Relaxed structures: GaAs0.875P0.125/GaAs on GaAs(110)

Each layer is strained to the substrate's lattice, and an alloy is one quasirandom cell.

A superlattice of the two layers (As60Ga64P4), relaxed in r2SCAN:
128
Lattice="7.9917 0 0 0 11.302 0 0 0 31.8454" pbc="T T T"
Ga 3.997 0.001 0.987
As 1.997 4.246 0.999
As 5.995 4.246 0.981
Ga 3.999 5.662 0.986
Ga 7.989 5.665 0.995
As 1.998 9.89 0.98
As 5.994 9.889 1.002
Ga 7.99 11.3 0.975
As 4.004 1.397 2.997
As 7.983 1.398 2.976
Ga 1.999 2.804 2.981
Ga 5.992 2.819 2.965
As 4.005 7.081 2.981
As 7.983 7.081 2.997
Ga 2.001 8.483 2.982
Ga 5.99 8.521 3.038
As 2.006 4.221 4.967
As 5.985 4.222 4.963
Ga 0 5.629 4.97
Ga 3.995 5.643 4.955
As 2.005 9.907 4.968
P 5.985 9.904 4.979
Ga 4.041 11.299 5.015
Ga 7.944 11.263 4.962
P 4.004 1.399 6.944
As 7.984 1.404 6.936
Ga 2.045 2.771 6.939
Ga 5.947 2.783 6.944
As 4.004 7.074 6.934
As 7.983 7.072 6.938
Ga 1.997 8.471 6.939
Ga 5.994 8.508 6.903
Ga 3.999 0.028 8.886
As 2.006 4.224 8.922
As 5.986 4.226 8.922
Ga 7.986 5.643 8.923
Ga 4.002 5.657 8.929
As 2.005 9.899 8.921
As 5.986 9.897 8.923
Ga 7.989 11.295 8.926
As 4.003 1.397 10.92
As 7.983 1.398 10.923
Ga 2 2.805 10.92
Ga 5.991 2.818 10.915
As 4.003 7.076 10.922
As 7.984 7.073 10.922
Ga 2.003 8.483 10.918
Ga 5.987 8.516 10.957
As 2.006 4.223 12.906
As 5.986 4.224 12.91
Ga 0 5.633 12.907
Ga 3.995 5.645 12.901
As 2.003 9.903 12.907
P 5.985 9.9 12.899
Ga 4.041 11.294 12.938
Ga 7.943 11.26 12.904
Ga 5.993 8.512 14.829
P 4.006 1.394 14.868
As 7.983 1.401 14.879
Ga 2.048 2.761 14.868
Ga 5.945 2.778 14.886
As 4.005 7.077 14.879
As 7.982 7.076 14.875
Ga 1.998 8.473 14.882
Ga 3.997 0.036 16.82
As 2.007 4.22 16.845
Ga 7.989 5.633 16.849
As 5.986 9.905 16.844
Ga -0.001 0 16.874
As 5.985 4.222 16.864
Ga 3.999 5.649 16.867
As 2.007 9.904 16.864
As 3.995 1.418 18.844
As 0.002 7.06 18.843
Ga 5.991 8.477 18.839
As 0.001 1.418 18.866
Ga 1.999 2.832 18.86
Ga 5.993 2.827 18.868
As 3.995 7.063 18.861
Ga 2.001 8.481 18.855
As 5.995 9.888 20.843
Ga 3.996 11.301 20.841
Ga 0 0.001 20.857
As 1.998 4.244 20.856
As 5.995 4.244 20.859
Ga 0 5.658 20.851
Ga 3.996 5.655 20.859
As 1.997 9.889 20.854
As 3.997 1.414 22.841
Ga 1.998 2.827 22.849
As 0 7.069 22.849
Ga 5.994 8.481 22.847
As 0 1.415 22.851
Ga 5.994 2.828 22.851
As 3.996 7.068 22.853
Ga 1.998 8.479 22.852
Ga 0 0.003 24.847
Ga 3.996 0.004 24.843
As 1.999 4.242 24.846
As 5.994 4.242 24.846
Ga 0 5.654 24.845
Ga 3.996 5.655 24.847
As 1.998 9.895 24.846
As 5.994 9.894 24.846
As 0 1.417 26.841
As 3.996 1.416 26.841
Ga 1.998 2.828 26.842
Ga 5.994 2.828 26.84
As 0 7.07 26.841
As 3.996 7.07 26.841
Ga 1.998 8.482 26.841
Ga 5.994 8.483 26.845
Ga 0 0.006 28.837
Ga 3.996 0.004 28.84
As 1.998 4.244 28.837
As 5.994 4.243 28.833
Ga 0 5.655 28.835
Ga 3.996 5.655 28.834
As 1.998 9.895 28.836
As 5.994 9.893 28.848
As 0.001 1.421 30.831
As 3.995 1.422 30.838
Ga 1.996 2.839 30.839
Ga 5.995 2.833 30.83
As 0.002 7.066 30.834
As 3.994 7.067 30.83
Ga 1.998 8.48 30.831
Ga 5.994 8.476 30.847
